Relaxed structures from a DFT study of gaseous NiBr(NH2); name: amidobromonickel

They can include metastable forms and fragments. An ion may have rearranged or come apart. Learned potentials proposed many of the starting structures.

The neutral form of NiBr(NH2) (1 Br, 2 H, 1 N and 1 Ni atoms, triplet), relaxed in ωB97X-D3(BJ):
5
pbc="F F F"
Ni 0.221 -0.495 -0.653
Br 0.803 -1.797 -2.393
N -0.24 0.537 0.715
H -1.14 0.982 0.835
H 0.355 0.773 1.497

The cation of NiBr(NH2) (1 Br, 2 H, 1 N and 1 Ni atoms, charge +1, doublet), relaxed in ωB97X-D3(BJ):
5
pbc="F F F"
Ni 0.942 0.055 -0.237
Br 2.93 -0.364 -0.988
N -0.908 0.111 0.305
H -1.685 0.452 -0.267
H -1.28 -0.254 1.187

The anion of NiBr(NH2) (1 Br, 2 H, 1 N and 1 Ni atoms, charge -1, doublet), relaxed in ωB97X-D3(BJ):
5
pbc="F F F"
Ni 0.226 -0.509 -0.669
Br 0.814 -1.87 -2.441
N -0.239 0.569 0.733
H -0.944 1.292 0.711
H 0.143 0.518 1.667
